Relaxed point defects in LaGaAl3 (I4mm)

Each is one defect in a periodic cell, named by the atoms that it adds and removes. Nearby atoms may have rearranged, and its site needn't be the most stable one. Unless it was free, the lattice is the bulk crystal's, which may come from another functional.

One La vacancy (Al30Ga10La9), relaxed in r2SCAN:
49
Lattice="-4.3154 -8.6308 0 -8.6308 4.3154 0 0 8.6308 -11.1159" pbc="T T T"
Al -6.409 2.093 -9.879
Al -10.849 6.403 -9.878
Al -2.097 6.527 -9.875
Al -6.527 10.842 -9.873
Al -6.476 6.466 -9.833
Al -8.628 2.154 -8.368
Al -2.156 4.308 -8.371
Al -4.29 6.474 -8.35
Al -4.315 -2.165 -8.305
Al -6.477 -0.002 -8.304
Al -4.317 2.167 -8.303
Al -10.782 4.311 -8.299
Al -6.472 4.284 -8.347
Al -8.667 6.478 -8.347
Al -6.468 8.655 -8.346
Ga -8.637 0.009 -6.833
Ga -4.316 0.001 -6.799
Ga -8.623 4.313 -6.836
Ga -4.311 4.334 -6.835
Ga -8.641 8.625 -6.834
La -6.48 -2.163 -5.569
La -10.79 2.143 -5.575
La -6.469 2.157 -5.578
La -2.163 2.166 -5.579
La -6.466 6.484 -5.607
Al -4.318 -4.33 -4.302
Al -8.625 0.006 -4.301
Al -4.303 -0.008 -4.288
Al -8.629 4.313 -4.321
Al -4.329 4.319 -4.303
Al -6.485 -4.307 -2.778
Al -12.941 -2.166 -2.761
Al -4.315 -2.173 -2.771
Al -8.624 -2.15 -2.774
Al -10.791 0.005 -2.773
Al -6.469 -0.001 -2.772
Al -2.145 0.004 -2.76
Al -8.63 2.165 -2.759
Al -4.317 2.164 -2.771
Al -6.484 4.316 -2.761
Ga -6.452 -6.481 -1.289
Ga -10.803 -2.175 -1.289
Ga -6.473 -2.151 -1.263
Ga -2.143 -2.127 -1.286
Ga -6.498 2.178 -1.283
La -8.604 -4.334 -0.035
La -4.298 -4.29 -0.027
La -8.649 -0.025 -0.025
La -4.343 0.018 -0.019

One Ga vacancy (Al30Ga9La10), relaxed in r2SCAN:
49
Lattice="-4.3154 -8.6308 0 -8.6308 4.3154 0 0 8.6308 -11.1159" pbc="T T T"
Al -6.47 6.473 -9.852
Al -6.444 2.121 -9.828
Al -10.822 6.444 -9.827
Al -2.125 6.499 -9.836
Al -6.496 10.816 -9.836
Al -8.635 2.159 -8.343
Al -6.479 4.309 -8.339
Al -2.159 4.319 -8.345
Al -8.635 6.485 -8.34
Al -4.308 6.463 -8.337
Al -6.464 8.639 -8.334
Al -4.314 -2.008 -8.237
Al -6.311 -0.006 -8.223
Al -4.323 1.999 -8.225
Al -10.941 4.312 -8.232
Ga -8.582 -0.002 -6.853
Ga -8.683 4.326 -6.855
Ga -4.324 4.269 -6.852
Ga -8.63 8.682 -6.855
La -6.499 -2.184 -5.586
La -10.761 2.124 -5.579
La -6.499 2.189 -5.58
La -2.131 2.186 -5.581
La -6.474 6.471 -5.6
Al -4.312 0 -4.561
Al -4.306 -4.312 -4.302
Al -8.621 -0.008 -4.303
Al -8.64 4.315 -4.297
Al -4.315 4.304 -4.302
Al -4.315 -6.47 -2.771
Al -6.469 -4.312 -2.777
Al -8.631 -2.162 -2.776
Al -4.314 -2.094 -2.829
Al -10.787 0.001 -2.773
Al -6.413 0.003 -2.832
Al -2.226 0.008 -2.823
Al -4.312 2.095 -2.824
Al -8.63 2.153 -2.773
Al -6.475 4.316 -2.775
Ga -6.487 -6.47 -1.275
Ga -10.786 -2.151 -1.259
Ga -6.468 -2.14 -1.288
Ga -2.175 -2.146 -1.281
Ga -6.462 2.148 -1.283
La -8.639 -4.311 -0.021
La -4.32 -4.322 -0.023
La -8.629 0.012 -0.021
La -4.302 0.002 -0.022
La -8.635 4.313 -0.02

One Al vacancy (Al29Ga10La10), relaxed in r2SCAN:
49
Lattice="-4.3154 -8.6308 0 -8.6308 4.3154 0 0 8.6308 -11.1159" pbc="T T T"
Al -6.473 6.467 -9.86
Al -2.154 6.465 -9.855
Al -6.465 2.153 -9.848
Al -10.786 6.464 -9.849
Al -6.475 10.787 -9.849
Al -4.32 -2.122 -8.307
Al -6.433 -0.006 -8.307
Al -4.314 2.125 -8.304
Al -8.631 2.162 -8.328
Al -10.822 4.312 -8.301
Al -6.466 4.315 -8.325
Al -2.16 4.312 -8.324
Al -8.63 6.472 -8.321
Al -4.316 6.479 -8.325
Al -6.477 8.628 -8.323
Ga -8.632 0.008 -6.821
Ga -8.632 4.319 -6.816
Ga -4.319 4.325 -6.817
Ga -8.634 8.636 -6.817
Ga -4.318 0.003 -6.652
La -6.479 -2.162 -5.593
La -10.783 2.149 -5.592
La -6.48 2.172 -5.596
La -2.154 2.165 -5.587
La -6.472 6.477 -5.557
Al -4.311 -4.266 -4.272
Al -8.573 -0.004 -4.269
Al -8.684 4.316 -4.27
Al -4.314 4.262 -4.27
Al -4.309 -2.004 -2.87
Al -6.32 -0.003 -2.865
Al -2.323 0.007 -2.878
Al -4.315 2.008 -2.864
Al -4.327 -6.454 -2.765
Al -6.473 -4.318 -2.755
Al -8.621 -2.177 -2.767
Al -10.772 0.011 -2.769
Al -8.626 2.159 -2.756
Al -6.492 4.303 -2.771
Ga -6.503 -6.493 -1.287
Ga -10.79 -2.157 -1.283
Ga -6.445 -2.137 -1.291
Ga -2.181 -2.125 -1.296
Ga -6.453 2.133 -1.289
La -8.636 -4.328 -0.023
La -4.311 -4.31 -0.024
La -8.621 -0.003 -0.027
La -4.313 0.001 -0.018
La -0.014 -0.001 -0.003
